Relaxed surfaces of C6SrF5Ba2 (P3m1)

Miller indices refer to the conventional cell with roughly a = 4.3 Å, c = 11.4 Å. A slab's termination, or an adsorbate's site, needn't be the most stable one. Unless it was free, the lattice is the bulk crystal's, which may come from another functional.

A (0001) slab (2 Ba, 6 C, 5 F and 1 Sr atoms), relaxed in r2SCAN with the first 4 atoms held:
14
Lattice="4.32 0 0 -2.16 3.7412 0 0 0 24.5403" pbc="T T F"
Ba 2.16 1.247 10.741
F 0 0 12.313
F 2.16 1.247 13.527
Ba 0 2.494 13.859
F 2.16 1.247 7.907
Sr 0 2.494 7.879
F 0 0 9.039
F 0 2.494 10.394
C 1.44 0 16.617
C 2.88 0 16.617
C -0.72 1.247 16.617
C 0.72 1.247 16.617
C -1.44 2.494 16.617
C 1.44 2.494 16.617

A (0001) slab (4 Ba, 12 C, 10 F and 2 Sr atoms), relaxed in r2SCAN with the first 18 atoms held:
28
Lattice="4.32 0 0 0 7.4824 0 0 0 27.277" pbc="T T F"
C 1.44 0.001 12.227
C 2.88 0.001 12.227
C 0.721 1.247 12.227
C 3.599 1.247 12.227
C 1.44 2.493 12.227
C 2.88 2.493 12.227
C 0.72 3.742 12.227
C 3.6 3.742 12.227
C 1.439 4.988 12.227
C 2.881 4.988 12.227
C 0.72 6.235 12.227
C 3.6 6.235 12.227
Sr 0 2.494 14.964
Sr 2.16 6.235 14.964
F 2.16 1.247 15.091
F 0 4.988 15.091
F 0 0 16.144
F 2.16 3.741 16.144
F 2.16 1.577 8.571
F 0 4.818 8.647
F 0 7.466 9.219
Ba 2.16 6.297 9.325
Ba 0 2.447 9.445
F 0 2.434 17.395
F 2.16 6.301 17.639
Ba 2.16 1.348 17.749
Ba 0 4.867 17.89
F 2.16 3.645 19.018
